Relaxed structures from a DFT study of these cases:
- triethylaluminium adsorbed on bare Mo(110)
- the reaction AlEt3 → AlEt2* + Et* (AlEt3 = triethylaluminium) on bare Mo(110)
- the reaction AlEt3 → C6H14Al* + H* (by C-H scission; AlEt3 = triethylaluminium) on bare Mo(110)

They can include metastable forms and reference structures, such as a clean host or a free molecule. Learned potentials proposed many of the starting structures, and made any amorphous part.

A slab (AlC6H15Mo64), relaxed in r2SCAN+rVV10 with the first 32 atoms held:
86
Lattice="10.8912 0 0 -3.6304 10.2683 0 0 0 27.5" pbc="T T F"
Mo 0.908 1.284 6
Mo 3.63 1.284 6
Mo 6.353 1.284 6
Mo 9.076 1.284 6
Mo 0 3.851 6
Mo 2.723 3.851 6
Mo 5.446 3.851 6
Mo 8.168 3.851 6
Mo -0.908 6.418 6
Mo 1.815 6.418 6
Mo 4.538 6.418 6
Mo 7.261 6.418 6
Mo -1.815 8.985 6
Mo 0.908 8.985 6
Mo 3.63 8.985 6
Mo 6.353 8.985 6
Mo 0 0 8.223
Mo 2.723 0 8.223
Mo 5.446 0 8.223
Mo 8.168 0 8.223
Mo -0.908 2.567 8.223
Mo 1.815 2.567 8.223
Mo 4.538 2.567 8.223
Mo 7.261 2.567 8.223
Mo -1.815 5.134 8.223
Mo 0.908 5.134 8.223
Mo 3.63 5.134 8.223
Mo 6.353 5.134 8.223
Mo -2.723 7.701 8.223
Mo 0 7.701 8.223
Mo 2.723 7.701 8.223
Mo 5.446 7.701 8.223
Mo 3.63 1.284 10.449
Mo 6.353 1.286 10.447
Mo -0.003 3.847 10.445
Mo 8.167 3.85 10.444
Mo 5.437 3.857 10.446
Mo 7.262 6.417 10.447
Mo -1.819 8.987 10.446
Mo 3.632 8.988 10.447
Mo 0.913 1.283 10.455
Mo 9.077 1.28 10.462
Mo 2.707 3.861 10.467
Mo -0.897 6.414 10.461
Mo 1.832 6.408 10.47
Mo 4.522 6.428 10.464
Mo 0.914 8.976 10.458
Mo 6.353 8.98 10.456
Mo 2.708 0.003 12.59
Mo 5.439 0.031 12.564
Mo 8.176 0.008 12.576
Mo 1.803 2.545 12.58
Mo 4.552 2.537 12.568
Mo 9.968 2.55 12.565
Mo 7.261 2.568 12.585
Mo 6.388 5.13 12.56
Mo 9.045 5.136 12.572
Mo -0.025 7.724 12.555
Mo 5.461 7.722 12.576
Mo 8.162 7.712 12.59
Mo -3.619 10.257 12.599
Mo 0.873 5.1 12.682
Mo 3.671 5.115 12.679
Mo 2.734 7.744 12.687
H 4.522 4.373 14.426
H -0.196 4.877 14.485
H 2.703 8.783 14.559
Al 2.307 6.051 14.801
C 3.959 4.959 15.229
C 0.6 5.082 15.27
C 2.425 7.99 15.318
H 0.261 8.332 15.395
H 1.419 3.064 15.472
H 5.338 6.634 15.494
H 3.563 4.119 15.812
H 0.058 5.82 15.875
C 0.789 3.767 16.03
C 5.031 5.72 16.014
H 3.295 8.062 15.983
C 1.152 8.482 16.017
H -0.163 3.261 16.219
H 5.935 5.119 16.165
H 1.194 9.551 16.249
H 1.274 3.936 16.995
H 4.66 6.013 17
H 0.983 7.943 16.953

A slab (AlC6H15Mo64), relaxed in r2SCAN+rVV10 with the first 32 atoms held:
86
Lattice="10.8912 0 0 -3.6304 10.2683 0 0 0 27.5" pbc="T T F"
Mo 0.908 1.284 6
Mo 3.63 1.284 6
Mo 6.353 1.284 6
Mo 9.076 1.284 6
Mo 0 3.851 6
Mo 2.723 3.851 6
Mo 5.446 3.851 6
Mo 8.168 3.851 6
Mo -0.908 6.418 6
Mo 1.815 6.418 6
Mo 4.538 6.418 6
Mo 7.261 6.418 6
Mo -1.815 8.985 6
Mo 0.908 8.985 6
Mo 3.63 8.985 6
Mo 6.353 8.985 6
Mo 0 0 8.223
Mo 2.723 0 8.223
Mo 5.446 0 8.223
Mo 8.168 0 8.223
Mo -0.908 2.567 8.223
Mo 1.815 2.567 8.223
Mo 4.538 2.567 8.223
Mo 7.261 2.567 8.223
Mo -1.815 5.134 8.223
Mo 0.908 5.134 8.223
Mo 3.63 5.134 8.223
Mo 6.353 5.134 8.223
Mo -2.723 7.701 8.223
Mo 0 7.701 8.223
Mo 2.723 7.701 8.223
Mo 5.446 7.701 8.223
Mo 9.077 1.284 10.447
Mo -0.004 3.853 10.446
Mo 5.447 3.854 10.447
Mo 1.813 6.419 10.449
Mo 4.538 6.42 10.447
Mo -1.819 8.981 10.445
Mo 3.622 8.99 10.447
Mo 6.352 8.984 10.445
Mo 0.918 1.28 10.46
Mo 3.648 1.273 10.47
Mo 6.338 1.294 10.463
Mo 2.73 3.843 10.458
Mo 8.169 3.846 10.457
Mo -0.902 6.417 10.455
Mo 7.263 6.415 10.462
Mo 0.893 8.996 10.467
Mo 10.86 0.001 12.572
Mo 1.788 2.589 12.556
Mo 7.276 2.586 12.577
Mo 9.978 2.578 12.59
Mo -1.805 5.123 12.6
Mo 0.893 5.137 12.591
Mo 6.361 5.142 12.577
Mo 3.623 5.164 12.563
Mo -0.011 7.677 12.581
Mo 2.737 7.673 12.568
Mo 5.446 7.702 12.585
Mo 8.155 7.683 12.565
Mo 4.573 10.266 12.56
Mo 4.55 2.609 12.687
Mo -0.942 10.234 12.681
Mo 1.856 10.249 12.678
H 2.711 9.51 14.425
H -2.013 10.011 14.489
H 4.51 3.646 14.557
Al 4.123 0.914 14.801
C 2.144 10.092 15.228
C 4.239 2.852 15.318
C -1.214 10.212 15.271
H 2.072 3.183 15.399
H 7.151 1.5 15.496
H -0.404 8.19 15.459
H 1.748 9.25 15.809
H 1.879 0.681 15.881
C 6.843 0.586 16.016
H 5.11 2.929 15.98
C 2.965 3.338 16.019
C -1.022 8.896 16.027
H 3.002 4.408 16.249
H -1.974 8.395 16.229
H 4.116 10.255 16.171
H 6.469 0.881 17
H 2.801 2.8 16.956
H -0.521 9.058 16.985

A slab (AlC6H15Mo64), relaxed in r2SCAN+rVV10 with the first 32 atoms held:
86
Lattice="10.8912 0 0 -3.6304 10.2683 0 0 0 27.5" pbc="T T F"
Mo 0.908 1.284 6
Mo 3.63 1.284 6
Mo 6.353 1.284 6
Mo 9.076 1.284 6
Mo 0 3.851 6
Mo 2.723 3.851 6
Mo 5.446 3.851 6
Mo 8.168 3.851 6
Mo -0.908 6.418 6
Mo 1.815 6.418 6
Mo 4.538 6.418 6
Mo 7.261 6.418 6
Mo -1.815 8.985 6
Mo 0.908 8.985 6
Mo 3.63 8.985 6
Mo 6.353 8.985 6
Mo 0 0 8.223
Mo 2.723 0 8.223
Mo 5.446 0 8.223
Mo 8.168 0 8.223
Mo -0.908 2.567 8.223
Mo 1.815 2.567 8.223
Mo 4.538 2.567 8.223
Mo 7.261 2.567 8.223
Mo -1.815 5.134 8.223
Mo 0.908 5.134 8.223
Mo 3.63 5.134 8.223
Mo 6.353 5.134 8.223
Mo -2.723 7.701 8.223
Mo 0 7.701 8.223
Mo 2.723 7.701 8.223
Mo 5.446 7.701 8.223
Mo 3.627 1.267 10.435
Mo -0.899 6.415 10.445
Mo 7.274 6.418 10.442
Mo 0.906 8.982 10.449
Mo 0.907 1.288 10.457
Mo 6.359 1.284 10.451
Mo 9.074 1.285 10.456
Mo 2.723 3.846 10.453
Mo -0.008 3.854 10.456
Mo 5.422 3.858 10.454
Mo 8.152 3.861 10.464
Mo 1.834 6.405 10.461
Mo 4.554 6.403 10.466
Mo -1.821 8.983 10.459
Mo 3.627 8.984 10.454
Mo 6.345 8.989 10.452
Mo -2.707 7.735 12.536
Mo -0.002 0.013 12.599
Mo 2.732 0.01 12.582
Mo 5.446 -0.001 12.599
Mo 8.169 0.004 12.592
Mo 4.511 2.521 12.551
Mo 9.979 2.548 12.585
Mo 1.8 2.55 12.589
Mo 7.244 2.553 12.588
Mo -1.791 5.129 12.621
Mo 0.879 5.133 12.562
Mo 0.015 7.71 12.588
Mo 2.716 7.722 12.567
Mo 5.447 7.743 12.566
Mo 6.383 5.152 12.682
Mo 3.621 5.122 12.752
H 2.595 5.518 14.469
Al 5.156 4.054 14.797
H -1.951 5.574 14.756
H 6.705 6.585 14.887
C 6.759 5.498 15.038
C 3.439 5.207 15.169
H 8.34 4.021 15.417
C 8.179 5.1 15.424
H 4.32 7.171 15.545
H 4.648 0.945 15.618
H 2.932 4.418 15.739
H 6.149 5.404 15.959
C 3.71 6.422 16.057
C 4.46 1.635 16.446
H 3.403 1.91 16.383
H 6.423 2.541 16.413
C 5.374 2.858 16.366
H 8.473 5.484 16.408
H 2.778 6.917 16.351
H 4.227 6.136 16.977
H 5.218 3.492 17.251
H 4.597 1.077 17.377

A slab (AlC6H15Mo64), relaxed in r2SCAN+rVV10 with the first 32 atoms held:
86
Lattice="10.8912 0 0 -3.6304 10.2683 0 0 0 27.5" pbc="T T F"
Mo 0.908 1.284 6
Mo 3.63 1.284 6
Mo 6.353 1.284 6
Mo 9.076 1.284 6
Mo 0 3.851 6
Mo 2.723 3.851 6
Mo 5.446 3.851 6
Mo 8.168 3.851 6
Mo -0.908 6.418 6
Mo 1.815 6.418 6
Mo 4.538 6.418 6
Mo 7.261 6.418 6
Mo -1.815 8.985 6
Mo 0.908 8.985 6
Mo 3.63 8.985 6
Mo 6.353 8.985 6
Mo 0 0 8.223
Mo 2.723 0 8.223
Mo 5.446 0 8.223
Mo 8.168 0 8.223
Mo -0.908 2.567 8.223
Mo 1.815 2.567 8.223
Mo 4.538 2.567 8.223
Mo 7.261 2.567 8.223
Mo -1.815 5.134 8.223
Mo 0.908 5.134 8.223
Mo 3.63 5.134 8.223
Mo 6.353 5.134 8.223
Mo -2.723 7.701 8.223
Mo 0 7.701 8.223
Mo 2.723 7.701 8.223
Mo 5.446 7.701 8.223
Mo 3.626 1.282 10.445
Mo 0.004 3.849 10.446
Mo 1.812 6.417 10.45
Mo 7.26 6.422 10.447
Mo 3.632 8.984 10.45
Mo 6.351 8.988 10.448
Mo 0.9 1.288 10.451
Mo 6.337 1.287 10.46
Mo 9.068 1.292 10.45
Mo 2.733 3.847 10.459
Mo 5.462 3.841 10.468
Mo 8.164 3.857 10.458
Mo -0.905 6.416 10.458
Mo 4.543 6.41 10.458
Mo -1.814 8.983 10.462
Mo 0.913 8.982 10.459
Mo -0.881 2.56 12.612
Mo 1.782 2.569 12.57
Mo 0.916 5.146 12.59
Mo 3.616 5.149 12.565
Mo -1.791 5.162 12.554
Mo -2.718 7.716 12.578
Mo 0.01 7.695 12.6
Mo 2.716 7.695 12.598
Mo 5.437 7.732 12.573
Mo 1.806 10.235 12.571
Mo 4.548 10.237 12.578
Mo -0.924 10.25 12.568
Mo 7.261 10.261 12.585
Mo 4.492 2.532 12.67
Mo 7.309 2.526 12.654
Mo 6.371 5.185 12.67
H 3.524 2.233 14.56
Al 5.972 3.465 14.715
H 6.524 6.129 14.661
H 9.865 2.373 14.827
H 7.726 1.184 15.014
C 7.694 2.278 15.096
C 4.343 2.447 15.309
H 9.133 3.92 15.339
H 5.234 0.451 15.442
C 9.065 2.834 15.45
C 6.249 5.324 15.395
H 4.126 5.81 15.589
C 4.61 1.127 16.039
H 7.073 2.364 16.021
H 3.819 3.165 15.953
H 7.154 5.3 16.016
C 5.042 5.838 16.19
H 3.685 0.587 16.264
H 9.382 2.58 16.468
H 5.177 6.876 16.512
H 5.134 1.291 16.985
H 4.865 5.233 17.082

A slab (AlC6H15Mo64), relaxed in r2SCAN+rVV10 with the first 32 atoms held:
86
Lattice="10.8912 0 0 -3.6304 10.2683 0 0 0 27.5" pbc="T T F"
Mo 0.908 1.284 6
Mo 3.63 1.284 6
Mo 6.353 1.284 6
Mo 9.076 1.284 6
Mo 0 3.851 6
Mo 2.723 3.851 6
Mo 5.446 3.851 6
Mo 8.168 3.851 6
Mo -0.908 6.418 6
Mo 1.815 6.418 6
Mo 4.538 6.418 6
Mo 7.261 6.418 6
Mo -1.815 8.985 6
Mo 0.908 8.985 6
Mo 3.63 8.985 6
Mo 6.353 8.985 6
Mo 0 0 8.223
Mo 2.723 0 8.223
Mo 5.446 0 8.223
Mo 8.168 0 8.223
Mo -0.908 2.567 8.223
Mo 1.815 2.567 8.223
Mo 4.538 2.567 8.223
Mo 7.261 2.567 8.223
Mo -1.815 5.134 8.223
Mo 0.908 5.134 8.223
Mo 3.63 5.134 8.223
Mo 6.353 5.134 8.223
Mo -2.723 7.701 8.223
Mo 0 7.701 8.223
Mo 2.723 7.701 8.223
Mo 5.446 7.701 8.223
Mo 0.909 1.278 10.444
Mo 3.63 1.286 10.45
Mo -0.002 3.846 10.443
Mo 3.642 8.991 10.437
Mo 6.353 8.985 10.449
Mo 6.351 1.281 10.458
Mo 9.078 1.29 10.458
Mo 5.445 3.849 10.452
Mo 2.711 3.863 10.464
Mo 8.163 3.855 10.453
Mo -0.887 6.405 10.469
Mo 1.797 6.433 10.463
Mo 4.54 6.414 10.453
Mo 7.26 6.418 10.455
Mo -1.799 8.972 10.459
Mo 0.914 8.983 10.451
Mo 2.716 0.029 12.558
Mo 5.454 0.01 12.587
Mo 1.829 2.539 12.567
Mo 9.969 2.546 12.557
Mo 4.551 2.571 12.59
Mo 7.246 2.567 12.596
Mo 3.651 5.139 12.578
Mo 6.352 5.127 12.591
Mo 9.055 5.107 12.577
Mo 2.756 7.732 12.566
Mo 5.445 7.702 12.592
Mo 8.14 7.702 12.564
Mo 4.539 10.256 12.583
Mo 7.257 10.264 12.586
Mo 0.879 5.116 12.71
Mo 0.008 7.715 12.734
H 0.926 3.892 14.427
H -1.055 8.192 14.408
Al 1.462 6.727 14.861
C -0.225 7.912 15.142
C 0.918 4.754 15.162
H -1.249 4.913 15.426
H 0.899 9.769 15.424
H 4.676 6.501 15.467
H 1.803 4.503 15.761
H -0.786 7.209 15.771
C 0.116 9.185 15.919
C -0.362 4.588 15.984
H -0.756 9.841 16.023
H 3.042 8.296 16.148
H -0.529 3.545 16.273
C 2.785 7.238 16.259
C 4.053 6.393 16.363
H 3.836 5.325 16.462
H -0.325 5.18 16.903
H 0.473 8.948 16.923
H 4.669 6.676 17.222
H 2.216 7.17 17.199

A slab (AlC6H15Mo64), relaxed in r2SCAN+rVV10 with the first 32 atoms held:
86
Lattice="10.8912 0 0 -3.6304 10.2683 0 0 0 27.5" pbc="T T F"
Mo 0.908 1.284 6
Mo 3.63 1.284 6
Mo 6.353 1.284 6
Mo 9.076 1.284 6
Mo 0 3.851 6
Mo 2.723 3.851 6
Mo 5.446 3.851 6
Mo 8.168 3.851 6
Mo -0.908 6.418 6
Mo 1.815 6.418 6
Mo 4.538 6.418 6
Mo 7.261 6.418 6
Mo -1.815 8.985 6
Mo 0.908 8.985 6
Mo 3.63 8.985 6
Mo 6.353 8.985 6
Mo 0 0 8.223
Mo 2.723 0 8.223
Mo 5.446 0 8.223
Mo 8.168 0 8.223
Mo -0.908 2.567 8.223
Mo 1.815 2.567 8.223
Mo 4.538 2.567 8.223
Mo 7.261 2.567 8.223
Mo -1.815 5.134 8.223
Mo 0.908 5.134 8.223
Mo 3.63 5.134 8.223
Mo 6.353 5.134 8.223
Mo -2.723 7.701 8.223
Mo 0 7.701 8.223
Mo 2.723 7.701 8.223
Mo 5.446 7.701 8.223
Mo 3.635 1.284 10.442
Mo 0.009 3.856 10.44
Mo 5.445 3.851 10.439
Mo 7.267 6.43 10.43
Mo -1.801 8.99 10.448
Mo 3.633 8.972 10.435
Mo 0.893 1.293 10.466
Mo 6.351 1.285 10.47
Mo 9.065 1.295 10.459
Mo 2.733 3.844 10.458
Mo 8.186 3.837 10.469
Mo -0.908 6.415 10.455
Mo 1.814 6.413 10.458
Mo 4.531 6.424 10.455
Mo 0.917 8.979 10.455
Mo 6.352 8.985 10.46
Mo 1.782 2.567 12.548
Mo 8.205 0.005 12.62
Mo -1.811 5.135 12.588
Mo 0.909 5.13 12.583
Mo 3.649 5.164 12.599
Mo 6.365 5.186 12.576
Mo 0.007 7.682 12.59
Mo 2.737 7.708 12.591
Mo 5.436 7.727 12.607
Mo 8.166 7.685 12.589
Mo -3.564 10.204 12.563
Mo -0.913 10.238 12.563
Mo 1.814 10.25 12.569
Mo 4.546 2.533 12.709
Mo 7.179 2.639 12.676
Mo 9.938 2.561 12.716
C 8.536 1.663 14.314
H 3.226 2.044 14.527
H 8.331 0.587 14.61
H 7.583 2.203 14.64
H -0.277 2.559 14.614
Al 5.495 3.918 14.744
C 9.676 2.185 15.175
C 4.044 2.482 15.15
H 4.945 0.522 15.399
H 10.104 1.4 15.8
H 9.376 3.04 15.781
H 3.494 3.219 15.754
C 4.618 1.364 16.021
H 6.725 5.444 16.338
C 6.156 4.525 16.512
H 5.492 1.695 16.592
H 3.884 0.98 16.736
H 6.887 3.794 16.884
H 4.319 5.478 17.212
C 5.068 4.764 17.564
H 4.54 3.841 17.817
H 5.479 5.163 18.496
